Relaxed structures from a DFT study of a vacancy of S beside a vacancy of S in the same plane in free-standing monolayer 1T-ZrS2

They can include metastable forms and reference structures, such as a clean host or a free molecule. Learned potentials proposed many of the starting structures, and made any amorphous part.

A slab (S70Zr36, charge +2, net moment 2 μB), relaxed in HSE06:
106
Lattice="22.0655 0 0 -11.0328 19.1093 0 0 0 19" pbc="T T F"
S 20.238 0.797 7.679
S 18.164 4.388 7.679
S 16.475 1.019 7.909
S 14.573 4.325 8.032
S 16.366 7.583 8.013
S 7.354 16.828 8.032
S 11.072 16.752 8.014
S 12.802 1.069 8.097
S 3.65 16.923 8.097
S 9.154 1.09 8.22
S 10.975 4.304 8.213
S 12.813 7.485 8.247
S -3.663 10.592 8.242
S 5.537 13.723 8.213
S 9.211 13.724 8.247
S -1.834 13.781 8.223
S 1.843 13.753 8.22
S -7.369 17.011 8.243
S -3.693 17 8.223
S -0.031 16.968 8.177
S 5.493 1.133 8.284
S 7.351 4.303 8.324
S 9.19 7.464 8.334
S 0.05 10.56 8.284
S 3.724 10.584 8.324
S 7.381 10.597 8.334
S 11.024 10.612 8.333
S 14.678 10.629 8.277
S -5.531 13.793 8.252
S 12.866 13.767 8.277
S 1.748 1.305 8.393
S 3.743 4.351 8.375
S -1.674 7.231 8.392
S 1.962 7.436 8.375
S 5.57 7.462 8.401
Zr 19.794 2.935 8.674
Zr 18.094 6.508 9.208
Zr 11.005 18.786 9.209
Zr 16.376 3.166 9.295
Zr 7.253 18.97 9.296
Zr 3.632 19.083 9.454
Zr 12.817 3.166 9.553
S -0.334 4.053 9.588
Zr 14.577 6.363 9.611
Zr -3.656 12.753 9.645
Zr 9.121 15.813 9.611
Zr -5.494 15.937 9.645
Zr 1.824 15.917 9.596
Zr 5.473 15.887 9.553
Zr -0.014 19.101 9.596
Zr 3.68 0.005 9.654
Zr 7.363 0.004 9.666
Zr 9.235 3.183 9.696
Zr 11.007 6.369 9.731
Zr -5.56 9.627 9.707
Zr -1.833 9.554 9.654
Zr 0.008 12.745 9.666
Zr 7.341 12.718 9.731
Zr 14.706 12.737 9.706
Zr 3.697 12.777 9.696
Zr -9.152 15.851 9.708
Zr -1.83 15.929 9.65
Zr 5.67 3.2 9.8
Zr 2.165 3.337 9.838
Zr 7.427 6.394 9.823
Zr 0.294 6.576 9.837
Zr 5.573 9.605 9.823
Zr 9.213 9.566 9.812
Zr 12.85 9.559 9.762
Zr 1.929 9.68 9.799
Zr 11.026 12.719 9.762
Zr 3.868 6.48 9.944
S 18.527 2.204 10.552
S 16.661 5.265 10.785
S 9.212 18.167 10.786
S 14.781 2.112 10.881
S -3.722 8.324 10.935
S -9.363 18.094 10.935
S 5.542 18.115 10.881
S 1.875 18.069 10.985
S 11.082 2.086 11.07
S 12.919 5.247 11.084
S 14.734 8.434 11.098
S -1.845 11.633 11.091
S -5.494 11.676 11.127
S -7.346 14.883 11.127
S -3.679 14.862 11.083
S 0.002 14.872 11.073
S 3.67 14.924 11.07
S 7.326 14.935 11.084
S 10.993 14.913 11.099
S -1.829 18.045 11.073
S -5.558 18.064 11.091
S 3.705 2.104 11.236
S 7.407 2.075 11.181
S 9.255 5.267 11.202
S -0.002 8.526 11.236
S 11.062 8.474 11.206
S 1.823 11.747 11.18
S 9.192 11.714 11.206
S 12.892 11.69 11.177
S 5.512 11.752 11.202
S 5.617 5.291 11.298
S 1.979 5.389 11.321
S 7.392 8.514 11.257
S 3.712 8.589 11.298

A slab (S70Zr36, charge +2), relaxed in HSE06:
106
Lattice="22.0655 0 0 -11.0328 19.1093 0 0 0 19" pbc="T T F"
S 20.241 0.781 7.674
S 18.152 4.399 7.674
S 16.473 1.017 7.898
S 14.575 4.322 8.047
S 16.355 7.587 8.028
S 11.07 16.74 8.029
S 7.353 16.831 8.048
S 12.806 1.072 8.114
S 3.654 16.924 8.114
S 9.156 1.092 8.244
S -1.835 13.783 8.246
S 1.847 13.753 8.244
S -3.691 16.998 8.246
S -0.028 16.97 8.187
S 5.496 1.132 8.309
S 10.974 4.306 8.257
S 12.813 7.482 8.288
S -3.665 10.594 8.254
S 0.051 10.564 8.308
S 14.671 10.629 8.311
S 5.539 13.721 8.257
S 9.209 13.725 8.288
S -5.535 13.791 8.282
S 12.863 13.761 8.311
S -7.368 17.008 8.255
S 1.753 1.297 8.387
S 7.344 4.298 8.353
S 3.748 4.352 8.401
S -1.677 7.239 8.386
S 1.965 7.439 8.401
S 5.566 7.46 8.438
S 9.19 7.463 8.389
S 3.717 10.58 8.353
S 7.381 10.597 8.389
S 11.02 10.609 8.377
Zr 19.796 2.936 8.633
Zr 18.098 6.512 9.202
Zr 11.011 18.787 9.202
Zr 16.405 3.163 9.297
Zr 7.266 18.996 9.298
Zr 3.651 19.093 9.464
Zr 12.836 3.154 9.562
S -0.341 4.049 9.571
Zr 14.589 6.363 9.644
Zr 9.127 15.823 9.645
Zr 1.823 15.928 9.618
Zr 5.473 15.91 9.563
Zr -0.005 19.094 9.618
Zr 3.674 0 9.673
Zr 9.242 3.168 9.723
Zr -5.549 9.632 9.727
Zr -1.841 9.552 9.672
Zr -7.353 12.741 9.738
Zr -0.002 12.75 9.687
Zr -3.655 12.756 9.674
Zr 3.687 12.79 9.723
Zr -9.143 15.857 9.728
Zr -5.491 15.937 9.675
Zr -1.827 15.931 9.675
Zr -3.67 19.102 9.688
Zr 5.663 3.186 9.824
Zr 2.15 3.322 9.835
Zr 11.011 6.369 9.774
Zr 0.275 6.57 9.835
Zr 12.859 9.563 9.805
Zr 1.913 9.681 9.824
Zr 7.344 12.721 9.774
Zr 11.034 12.725 9.806
Zr 7.422 6.391 9.869
Zr 5.569 9.602 9.869
Zr 9.218 9.568 9.866
Zr 3.848 6.468 9.967
S 18.56 2.223 10.549
S 16.675 5.269 10.795
S 9.224 18.176 10.796
S 14.791 2.115 10.886
S -3.723 8.316 10.95
S 5.55 18.122 10.886
S -9.37 18.097 10.951
S 1.885 18.074 11.003
S 11.091 2.097 11.099
S 12.925 5.244 11.101
S 14.744 8.431 11.132
S -1.84 11.633 11.112
S -3.676 14.863 11.119
S 0.007 14.873 11.095
S 3.684 14.926 11.099
S 7.327 14.941 11.102
S 10.996 14.922 11.133
S -1.826 18.048 11.095
S -5.556 18.068 11.112
S 7.407 2.075 11.198
S 9.255 5.267 11.233
S 11.066 8.471 11.247
S -5.491 11.674 11.154
S 1.823 11.747 11.198
S 9.192 11.717 11.247
S 12.896 11.692 11.217
S 5.512 11.751 11.233
S -7.346 14.887 11.154
S 3.685 2.112 11.261
S 5.605 5.287 11.318
S 1.971 5.384 11.326
S -0.006 8.505 11.26
S 7.385 8.51 11.307
S 3.704 8.58 11.318

A slab (S70Zr36, charge +1, net moment 3 μB), relaxed in HSE06:
106
Lattice="22.0655 0 0 -11.0328 19.1093 0 0 0 19" pbc="T T F"
S 20.271 0.746 7.7
S 18.13 4.444 7.694
S 16.505 1.034 7.975
S 16.333 7.606 8.048
S 11.076 16.709 8.049
S 14.563 4.343 8.078
S 7.365 16.812 8.078
S 12.831 1.077 8.16
S 3.671 16.943 8.16
S -0.018 16.976 8.226
S 5.5 1.119 8.306
S 9.168 1.085 8.266
S 10.974 4.308 8.273
S 12.801 7.493 8.308
S -3.679 10.613 8.275
S 0.042 10.575 8.306
S 14.663 10.638 8.333
S 5.54 13.72 8.272
S 9.212 13.71 8.308
S 12.867 13.75 8.332
S -5.536 13.79 8.311
S -1.838 13.789 8.265
S 1.846 13.767 8.267
S -7.361 16.986 8.275
S -3.688 16.992 8.266
S 1.76 1.26 8.367
S 3.74 4.341 8.358
S 7.347 4.291 8.359
S -1.705 7.265 8.368
S 1.953 7.439 8.357
S 5.561 7.458 8.425
S 9.184 7.464 8.38
S 3.713 10.589 8.359
S 7.378 10.592 8.381
S 11.024 10.611 8.398
Zr 19.705 2.889 8.655
Zr 18.074 6.504 9.209
Zr 10.993 18.767 9.21
Zr 16.47 3.221 9.367
S -0.35 4.047 9.429
Zr 7.347 19.022 9.371
Zr 14.762 0.03 9.533
Zr 11.063 -0.001 9.646
Zr 12.896 3.175 9.598
Zr 5.519 15.948 9.599
Zr 1.853 15.951 9.646
Zr 9.265 3.176 9.73
Zr 14.581 6.359 9.657
Zr -1.859 9.55 9.671
Zr -3.661 12.754 9.702
Zr 0.003 12.758 9.7
Zr 3.705 12.805 9.73
Zr 9.118 15.817 9.658
Zr -5.496 15.932 9.702
Zr -1.818 15.935 9.702
Zr -7.371 19.093 9.671
Zr -3.66 19.102 9.698
Zr 5.66 3.179 9.807
Zr 2.124 3.317 9.772
Zr 11.007 6.375 9.784
Zr 0.259 6.554 9.775
Zr 12.85 9.561 9.834
Zr 16.497 9.629 9.754
Zr 1.906 9.682 9.807
Zr 7.347 12.715 9.785
Zr 11.027 12.718 9.833
Zr 14.705 12.736 9.778
Zr 12.909 15.841 9.756
Zr 7.417 6.393 9.86
Zr 3.84 6.465 9.945
Zr 5.566 9.598 9.859
Zr 9.214 9.567 9.867
S 18.528 2.205 10.641
S 14.773 2.133 10.948
S 16.665 5.319 10.854
S 5.556 18.097 10.95
S 9.262 18.141 10.855
S -3.716 8.33 10.963
S -9.354 18.095 10.966
S 1.884 18.073 11.037
S 11.08 2.105 11.107
S 12.916 5.263 11.138
S -1.842 11.624 11.125
S -3.672 14.866 11.135
S 0.013 14.871 11.117
S 3.685 14.913 11.108
S 7.338 14.923 11.139
S -5.565 18.073 11.124
S -1.826 18.055 11.117
S 3.663 2.121 11.215
S 7.387 2.087 11.204
S 9.234 5.267 11.236
S 14.733 8.44 11.156
S -0.01 8.484 11.216
S -5.49 11.674 11.193
S 1.824 11.723 11.207
S 5.501 11.732 11.236
S -7.344 14.887 11.192
S 10.998 14.908 11.157
S 5.581 5.284 11.306
S 1.933 5.362 11.276
S 7.367 8.5 11.296
S 11.049 8.471 11.275
S 3.69 8.562 11.306
S 9.183 11.702 11.276
S 12.886 11.686 11.251

A slab (S70Zr36, net moment 2 μB), relaxed in HSE06:
106
Lattice="22.0655 0 0 -11.0328 19.1093 0 0 0 19" pbc="T T F"
S 20.243 0.818 7.723
S 18.185 4.382 7.724
S 16.483 1.024 7.926
S 14.588 4.309 8.004
S 16.37 7.568 7.964
S 7.348 16.849 8.003
S 11.062 16.763 7.964
S 12.812 1.061 8.08
S 5.526 13.736 8.15
S 3.647 16.935 8.079
S -0.027 16.971 8.145
S 5.491 1.115 8.25
S 9.158 1.076 8.182
S 7.35 4.288 8.243
S 10.981 4.288 8.151
S 9.19 7.454 8.233
S 12.815 7.47 8.16
S -3.65 10.601 8.192
S 3.711 10.591 8.243
S 7.372 10.601 8.233
S 11.017 10.607 8.212
S 14.668 10.63 8.174
S 9.2 13.733 8.159
S -5.518 13.8 8.202
S -1.838 13.783 8.196
S 1.834 13.763 8.182
S 12.862 13.758 8.174
S -7.354 17.017 8.191
S -3.693 16.996 8.196
S 3.737 4.34 8.317
S 1.949 7.437 8.317
S 5.565 7.46 8.306
S 0.033 10.567 8.25
S 1.745 1.294 8.376
S -1.685 7.234 8.377
Zr 19.787 2.931 8.756
Zr 18.084 6.545 9.225
Zr 11.033 18.759 9.224
Zr 16.373 3.181 9.321
Zr 7.264 18.959 9.321
Zr 12.812 3.171 9.519
Zr 5.475 15.88 9.518
Zr 3.641 19.088 9.453
Zr 9.231 3.179 9.642
S -0.335 4.053 9.649
Zr 11.006 6.373 9.644
Zr 14.573 6.387 9.562
Zr -1.852 9.558 9.649
Zr 16.483 9.659 9.627
Zr -0.001 12.745 9.635
Zr 7.345 12.716 9.644
Zr 14.707 12.737 9.639
Zr -3.675 12.752 9.633
Zr 3.691 12.776 9.642
Zr 9.14 15.798 9.562
Zr 12.928 15.815 9.626
Zr -5.504 15.921 9.633
Zr -1.836 15.926 9.62
Zr 1.822 15.918 9.579
Zr -7.359 19.096 9.649
Zr -3.674 19.106 9.635
Zr -0.014 19.099 9.579
Zr 5.672 3.195 9.741
Zr 7.426 6.39 9.729
Zr 5.569 9.606 9.728
Zr 9.216 9.568 9.704
Zr 12.856 9.575 9.652
Zr 1.925 9.685 9.741
Zr 11.043 12.717 9.652
Zr 2.174 3.331 9.806
Zr 0.294 6.587 9.806
Zr 3.869 6.48 9.859
S 18.501 2.189 10.617
S 16.632 5.292 10.789
S 9.222 18.128 10.788
S 14.76 2.115 10.884
S -3.733 8.36 10.932
S -9.337 18.066 10.932
S 5.534 18.095 10.884
S 11.075 2.097 11.047
S 12.901 5.268 11.03
S 14.715 8.461 11.041
S 3.676 14.913 11.046
S 7.335 14.909 11.029
S 11.007 14.883 11.04
S 1.871 18.066 10.974
S 7.411 2.084 11.138
S 9.252 5.282 11.126
S 11.056 8.483 11.105
S -1.839 11.643 11.074
S -5.493 11.684 11.095
S 1.833 11.746 11.138
S 5.523 11.741 11.126
S 9.197 11.704 11.105
S 12.883 11.685 11.099
S -7.338 14.88 11.094
S -3.673 14.865 11.077
S 0.004 14.87 11.052
S -1.831 18.047 11.052
S -5.547 18.064 11.074
S 3.717 2.117 11.216
S 5.627 5.305 11.223
S 0.014 8.53 11.216
S 7.396 8.517 11.162
S 3.731 8.59 11.223
S 2.011 5.408 11.277

A slab (S70Zr36), relaxed in HSE06:
106
Lattice="22.0655 0 0 -11.0328 19.1093 0 0 0 19" pbc="T T F"
S 20.236 0.82 7.708
S 18.18 4.38 7.707
S 16.465 1.016 7.901
S 14.584 4.307 8.005
S 16.377 7.572 7.981
S 11.066 16.771 7.982
S 7.342 16.851 8.006
S 12.805 1.068 8.083
S 3.648 16.929 8.083
S 5.489 1.13 8.248
S 9.157 1.084 8.19
S 10.977 4.296 8.164
S 9.193 7.462 8.245
S 12.819 7.486 8.186
S -3.655 10.594 8.209
S 0.043 10.561 8.248
S 7.378 10.604 8.246
S 14.686 10.634 8.213
S 5.529 13.732 8.166
S 9.212 13.733 8.187
S -5.526 13.798 8.218
S -1.835 13.784 8.196
S 1.837 13.761 8.19
S 12.872 13.775 8.214
S -7.365 17.02 8.209
S -3.692 17.001 8.196
S -0.031 16.97 8.154
S 3.739 4.347 8.325
S 7.357 4.293 8.262
S 1.954 7.437 8.326
S 5.582 7.472 8.322
S 3.716 10.597 8.263
S 11.03 10.618 8.255
S 1.735 1.31 8.388
S -1.679 7.22 8.389
Zr 19.781 2.931 8.752
Zr 18.088 6.502 9.215
Zr 10.996 18.787 9.214
Zr 16.382 3.157 9.315
Zr 7.245 18.984 9.315
Zr 12.822 3.169 9.533
Zr 5.475 15.894 9.533
Zr 3.642 19.092 9.463
Zr 3.675 0.015 9.637
Zr 7.363 0.013 9.64
Zr 14.568 6.352 9.565
Zr -1.83 9.547 9.638
Zr -3.658 12.749 9.619
Zr 0.012 12.742 9.64
Zr 9.106 15.814 9.567
Zr -5.499 15.94 9.619
Zr -1.827 15.934 9.633
Zr 1.829 15.925 9.583
Zr -0.006 19.105 9.583
Zr 9.241 3.186 9.658
S -0.347 4.047 9.684
Zr 11.005 6.371 9.668
Zr 9.21 9.566 9.726
Zr 12.842 9.555 9.694
Zr 16.497 9.627 9.664
Zr 7.341 12.717 9.67
Zr 11.017 12.718 9.694
Zr 14.7 12.735 9.659
Zr 3.699 12.783 9.658
Zr 12.908 15.847 9.665
Zr 5.673 3.214 9.754
Zr 2.169 3.349 9.821
Zr 7.432 6.4 9.751
Zr 0.305 6.576 9.821
Zr 5.579 9.608 9.751
Zr 1.939 9.678 9.754
Zr 3.88 6.488 9.866
S 18.496 2.188 10.621
S 16.634 5.276 10.793
S 9.207 18.142 10.793
S 14.756 2.107 10.892
S -3.733 8.336 10.927
S -9.359 18.082 10.926
S 5.523 18.099 10.892
S 1.862 18.063 10.985
S 11.071 2.093 11.056
S 9.249 5.275 11.146
S 12.906 5.256 11.055
S 14.717 8.437 11.051
S 11.053 8.479 11.147
S -1.849 11.634 11.068
S -5.508 11.673 11.095
S 1.828 11.742 11.149
S 5.513 11.746 11.146
S 9.19 11.706 11.146
S 12.88 11.685 11.116
S -7.357 14.877 11.095
S -3.689 14.859 11.064
S -0.004 14.866 11.059
S 3.669 14.914 11.056
S 7.325 14.922 11.054
S 10.986 14.901 11.052
S -1.84 18.046 11.059
S -5.561 18.064 11.068
S 3.707 2.114 11.219
S 7.404 2.085 11.15
S 5.625 5.305 11.247
S 0.004 8.525 11.219
S 7.393 8.517 11.188
S 3.727 8.591 11.247
S 2.017 5.413 11.293

A slab (S70Zr36, charge +2, net moment 2 μB), relaxed in r2SCAN+rVV10:
106
Lattice="22.0701 0 0 -11.035 19.1132 0 0 0 19" pbc="T T F"
S 20.24 0.779 7.664
S 18.152 4.396 7.663
S 16.481 1.02 7.915
S 14.573 4.322 8.042
S 16.37 7.582 8.017
S 7.352 16.831 8.043
S 11.072 16.758 8.019
S 12.806 1.071 8.104
S 3.653 16.926 8.104
S 9.156 1.092 8.23
S 10.975 4.302 8.233
S -3.666 10.597 8.241
S 5.535 13.725 8.234
S -1.837 13.783 8.225
S 1.845 13.754 8.231
S -7.369 17.011 8.242
S -3.696 17.003 8.225
S -0.03 16.972 8.177
S 5.495 1.133 8.29
S 7.348 4.299 8.342
S 12.814 7.484 8.262
S 0.051 10.564 8.289
S 3.719 10.586 8.342
S 11.022 10.612 8.345
S 14.678 10.631 8.281
S 9.21 13.727 8.263
S -5.535 13.794 8.259
S 12.867 13.767 8.282
S 1.756 1.298 8.376
S 3.741 4.35 8.388
S -1.676 7.243 8.376
S 1.96 7.436 8.387
S 5.563 7.46 8.423
S 9.188 7.462 8.355
S 7.378 10.598 8.355
Zr 19.793 2.933 8.635
Zr 18.11 6.51 9.213
Zr 11.014 18.8 9.214
Zr 16.385 3.171 9.303
Zr 7.261 18.976 9.304
S -0.335 4.054 9.52
Zr 3.628 19.084 9.459
Zr 12.818 3.165 9.569
Zr 14.587 6.372 9.631
Zr 9.133 15.818 9.633
Zr 1.815 15.918 9.608
Zr 5.472 15.89 9.57
Zr -0.02 19.097 9.607
Zr 9.23 3.179 9.718
Zr -5.558 9.631 9.716
Zr -1.843 9.558 9.662
Zr -0.005 12.747 9.677
Zr 14.71 12.74 9.723
Zr -3.663 12.755 9.661
Zr 3.69 12.776 9.718
Zr -9.152 15.855 9.717
Zr -5.499 15.935 9.661
Zr -1.838 15.929 9.659
Zr -7.358 19.11 9.663
Zr -3.676 19.107 9.677
Zr 5.661 3.191 9.819
Zr 2.152 3.325 9.84
Zr 11.01 6.377 9.759
Zr 0.277 6.573 9.839
Zr 9.217 9.569 9.839
Zr 12.856 9.566 9.78
Zr 1.916 9.678 9.819
Zr 7.349 12.718 9.76
Zr 11.034 12.722 9.78
Zr 7.422 6.398 9.855
Zr 5.573 9.6 9.854
Zr 3.854 6.473 9.972
S 18.549 2.215 10.545
S 16.671 5.262 10.8
S 9.214 18.178 10.801
S 14.79 2.118 10.897
S 5.55 18.121 10.897
S -3.72 8.323 10.955
S -9.366 18.101 10.956
S 1.877 18.073 11.002
S 11.084 2.089 11.092
S 12.925 5.248 11.107
S 14.739 8.435 11.123
S -1.848 11.636 11.111
S -3.68 14.865 11.108
S 0 14.876 11.094
S 3.673 14.926 11.093
S 7.329 14.94 11.108
S 10.996 14.918 11.124
S -1.83 18.047 11.094
S -5.56 18.066 11.111
S 7.405 2.075 11.204
S 9.254 5.267 11.228
S 11.066 8.476 11.239
S -5.496 11.675 11.151
S 1.82 11.747 11.203
S 9.194 11.716 11.239
S 12.893 11.691 11.203
S 5.51 11.751 11.229
S -7.351 14.887 11.152
S 3.694 2.101 11.255
S 5.608 5.286 11.326
S 1.958 5.378 11.337
S -0.012 8.52 11.255
S 7.389 8.513 11.294
S 3.704 8.585 11.326

A slab (S70Zr36, charge +2, net moment 2 μB), relaxed in rev-vdW-DF2:
106
Lattice="21.9866 0 0 -10.9933 19.041 0 0 0 19" pbc="T T F"
S 20.154 0.747 7.633
S 18.053 4.386 7.633
S 16.419 1.017 7.914
S 14.503 4.317 8.049
S 16.285 7.563 8.022
S 7.326 16.748 8.049
S 11.028 16.668 8.022
S 12.757 1.074 8.11
S 3.644 16.857 8.11
S 9.126 1.096 8.239
S -3.666 10.563 8.233
S -1.828 13.733 8.221
S 1.848 13.702 8.239
S -7.343 16.931 8.234
S -3.679 16.938 8.221
S -0.026 16.91 8.177
S 5.488 1.134 8.283
S 1.763 1.281 8.339
S 10.931 4.297 8.259
S -1.674 7.234 8.339
S 12.756 7.461 8.297
S 0.061 10.533 8.283
S 14.609 10.59 8.306
S -5.523 13.737 8.265
S 5.522 13.665 8.259
S 9.175 13.663 8.297
S 12.811 13.704 8.306
S 3.749 4.343 8.377
S 7.327 4.293 8.361
S 1.972 7.422 8.377
S 9.154 7.439 8.398
S 3.717 10.546 8.361
S 7.355 10.555 8.398
S 10.975 10.568 8.387
S 5.548 7.435 8.451
Zr 19.703 2.913 8.589
Zr 18.038 6.49 9.201
Zr 10.975 18.724 9.201
Zr 16.314 3.165 9.303
Zr 7.234 18.893 9.303
S -0.326 4.043 9.423
Zr 3.611 19.01 9.467
Zr 12.765 3.153 9.597
Zr -1.841 9.529 9.649
Zr 5.449 15.825 9.597
Zr 1.805 15.858 9.624
Zr -7.326 19.03 9.649
Zr -0.021 19.022 9.624
Zr 9.197 3.166 9.75
Zr 14.53 6.353 9.668
Zr -5.538 9.598 9.744
Zr -3.65 12.71 9.672
Zr -0.008 12.703 9.689
Zr 3.675 12.729 9.75
Zr -9.115 15.793 9.744
Zr 9.102 15.754 9.668
Zr -5.476 15.872 9.672
Zr -1.831 15.868 9.67
Zr -3.661 19.029 9.689
Zr 5.644 3.175 9.838
Zr 2.147 3.307 9.807
Zr 10.968 6.357 9.816
Zr 0.273 6.553 9.807
Zr 12.809 9.533 9.833
Zr 1.907 9.647 9.838
Zr 7.325 12.667 9.816
Zr 10.995 12.673 9.833
Zr 14.655 12.692 9.76
Zr 7.396 6.375 9.906
Zr 9.185 9.534 9.905
Zr 5.554 9.564 9.906
Zr 3.839 6.448 9.999
S 18.499 2.218 10.533
S 16.624 5.24 10.813
S 9.185 18.124 10.813
S 14.746 2.112 10.921
S 5.538 18.061 10.921
S -3.696 8.282 10.965
S -9.333 18.046 10.965
S 1.876 18.008 11.029
S 11.045 2.077 11.133
S -1.84 11.587 11.128
S -3.664 14.81 11.135
S 0 14.821 11.122
S 3.657 14.874 11.133
S -5.543 18 11.128
S -1.822 17.978 11.122
S 7.374 2.06 11.238
S 12.883 5.221 11.157
S 14.694 8.4 11.176
S -5.466 11.633 11.19
S 1.806 11.703 11.238
S -7.317 14.838 11.191
S 7.298 14.894 11.158
S 10.957 14.872 11.176
S 3.669 2.089 11.255
S 9.216 5.237 11.285
S 1.922 5.341 11.328
S 11.028 8.441 11.311
S -0.021 8.48 11.255
S 5.479 11.71 11.286
S 9.159 11.677 11.311
S 12.851 11.651 11.265
S 5.574 5.256 11.367
S 3.674 8.546 11.367
S 7.353 8.477 11.364

A slab (S70Zr36, charge +1, net moment 1 μB), relaxed in rev-vdW-DF2:
106
Lattice="21.9866 0 0 -10.9933 19.041 0 0 0 19" pbc="T T F"
S 20.153 0.768 7.667
S 18.071 4.375 7.667
S 16.413 1.014 7.918
S 14.515 4.307 8.034
S 16.299 7.554 8.015
S 11.027 16.686 8.015
S 7.323 16.764 8.034
S 12.76 1.067 8.102
S 3.64 16.863 8.101
S 9.125 1.087 8.219
S 10.935 4.289 8.226
S -3.658 10.557 8.22
S -5.517 13.74 8.247
S -1.828 13.733 8.209
S 1.84 13.706 8.219
S 5.518 13.673 8.226
S -7.344 16.942 8.22
S -3.679 16.939 8.21
S -0.027 16.91 8.16
S 5.483 1.127 8.273
S 7.325 4.284 8.316
S 9.16 7.437 8.342
S 12.767 7.456 8.258
S 0.053 10.532 8.273
S 3.708 10.549 8.315
S 7.356 10.561 8.342
S 10.983 10.572 8.332
S 14.621 10.59 8.275
S 9.177 13.675 8.258
S 12.818 13.714 8.275
S 1.752 1.29 8.356
S 3.74 4.337 8.364
S -1.671 7.22 8.355
S 1.962 7.417 8.364
S 5.55 7.435 8.398
Zr 19.702 2.913 8.664
Zr 18.039 6.486 9.22
Zr 10.972 18.727 9.22
Zr 16.313 3.159 9.321
Zr 7.228 18.895 9.321
Zr 3.614 19.012 9.477
Zr 12.765 3.149 9.578
S -0.346 4.032 9.564
Zr 14.527 6.348 9.649
Zr 5.446 15.827 9.578
Zr 9.097 15.754 9.649
Zr 1.806 15.86 9.616
Zr -0.019 19.022 9.617
Zr 9.2 3.164 9.72
Zr -1.838 9.528 9.655
Zr -5.537 9.598 9.729
Zr -3.648 12.71 9.66
Zr -0.005 12.702 9.679
Zr 3.675 12.732 9.72
Zr 14.655 12.693 9.73
Zr -9.114 15.794 9.729
Zr -5.475 15.873 9.66
Zr -1.829 15.869 9.661
Zr -7.326 19.032 9.656
Zr -3.66 19.032 9.679
Zr 5.649 3.181 9.813
Zr 2.152 3.31 9.825
Zr 10.967 6.355 9.768
Zr 0.279 6.556 9.825
Zr 9.184 9.534 9.844
Zr 12.808 9.531 9.789
Zr 1.915 9.648 9.813
Zr 7.323 12.668 9.767
Zr 10.994 12.673 9.789
Zr 7.399 6.375 9.851
Zr 5.556 9.567 9.851
Zr 3.846 6.452 9.958
S 18.471 2.201 10.588
S 16.606 5.245 10.826
S 9.181 18.106 10.826
S 14.727 2.106 10.928
S 5.523 18.048 10.928
S -3.702 8.289 10.972
S -9.33 18.037 10.972
S 1.865 18.002 11.029
S 11.039 2.082 11.126
S 12.869 5.225 11.133
S -1.84 11.592 11.124
S -3.667 14.808 11.132
S -0.002 14.818 11.114
S 3.658 14.866 11.125
S 7.296 14.879 11.132
S -5.539 17.998 11.124
S -1.826 17.977 11.114
S 7.377 2.065 11.218
S 9.216 5.246 11.245
S 14.683 8.404 11.156
S -5.473 11.635 11.173
S 12.846 11.648 11.227
S 1.813 11.703 11.217
S 5.486 11.705 11.245
S -7.318 14.831 11.173
S 10.955 14.861 11.156
S 3.68 2.095 11.265
S 5.588 5.268 11.332
S 1.96 5.363 11.333
S 11.021 8.442 11.261
S -0.01 8.486 11.264
S 7.357 8.479 11.315
S 3.691 8.552 11.332
S 9.157 11.67 11.261

A slab (S70Zr36, net moment 2 μB), relaxed in r2SCAN+rVV10:
106
Lattice="22.0701 0 0 -11.035 19.1132 0 0 0 19" pbc="T T F"
S 20.236 0.796 7.701
S 18.164 4.385 7.702
S 16.48 1.02 7.936
S 14.584 4.306 8.036
S 16.381 7.569 7.999
S 7.343 16.848 8.036
S 11.067 16.773 7.997
S 12.813 1.064 8.11
S 3.649 16.936 8.11
S 9.162 1.081 8.21
S 10.984 4.287 8.193
S 12.824 7.473 8.203
S -3.658 10.599 8.212
S 14.686 10.634 8.225
S 5.526 13.74 8.194
S 9.205 13.74 8.203
S -5.526 13.799 8.23
S -1.836 13.788 8.214
S 1.838 13.766 8.211
S 12.873 13.772 8.225
S -7.363 17.017 8.211
S -3.691 17 8.214
S -0.027 16.974 8.172
S 5.498 1.118 8.266
S 3.743 4.342 8.332
S 7.352 4.288 8.279
S 1.953 7.441 8.332
S 5.568 7.462 8.337
S 9.196 7.456 8.276
S 0.039 10.573 8.267
S 3.711 10.594 8.28
S 7.376 10.607 8.276
S 11.027 10.614 8.263
S 1.75 1.293 8.362
S -1.684 7.24 8.364
Zr 19.787 2.929 8.709
Zr 18.109 6.519 9.234
Zr 11.022 18.794 9.231
Zr 16.386 3.173 9.344
Zr 7.262 18.975 9.343
Zr 3.639 19.091 9.486
Zr 12.82 3.169 9.563
S -0.339 4.051 9.591
Zr 14.585 6.378 9.608
Zr 9.138 15.813 9.608
Zr -5.499 15.932 9.65
Zr 1.821 15.923 9.614
Zr 5.476 15.89 9.563
Zr -0.013 19.1 9.614
Zr 9.234 3.18 9.686
Zr 11.011 6.379 9.7
Zr -5.564 9.64 9.679
Zr -1.844 9.56 9.66
Zr 12.855 9.568 9.713
Zr 7.351 12.717 9.7
Zr 11.035 12.72 9.713
Zr 14.709 12.74 9.682
Zr -3.665 12.756 9.651
Zr 0 12.75 9.667
Zr 3.692 12.778 9.687
Zr -9.147 15.846 9.677
Zr -1.834 15.931 9.656
Zr -7.356 19.108 9.659
Zr -3.671 19.11 9.666
Zr 5.666 3.195 9.771
Zr 2.161 3.329 9.808
Zr 7.428 6.398 9.776
Zr 0.285 6.578 9.809
Zr 5.577 9.605 9.777
Zr 9.219 9.57 9.754
Zr 1.921 9.68 9.772
Zr 3.863 6.478 9.892
S 18.533 2.205 10.612
S 16.656 5.282 10.821
S 9.224 18.155 10.82
S 14.774 2.119 10.925
S 5.544 18.106 10.925
S -3.723 8.343 10.959
S -9.35 18.09 10.957
S 1.873 18.071 11.022
S 11.078 2.101 11.093
S 12.913 5.266 11.084
S 14.731 8.455 11.094
S -1.843 11.64 11.106
S -5.5 11.679 11.131
S -7.349 14.882 11.13
S -3.682 14.864 11.11
S 0.002 14.872 11.096
S 3.68 14.915 11.093
S 7.339 14.921 11.083
S 11.009 14.902 11.093
S -5.555 18.068 11.105
S -1.834 18.05 11.095
S 3.701 2.117 11.238
S 7.404 2.087 11.179
S 9.252 5.283 11.18
S 0.005 8.517 11.239
S 7.397 8.518 11.222
S 11.062 8.485 11.174
S 1.831 11.74 11.18
S 5.523 11.742 11.181
S 9.201 11.709 11.174
S 12.891 11.69 11.154
S 5.619 5.303 11.264
S 1.995 5.398 11.299
S 3.724 8.586 11.264
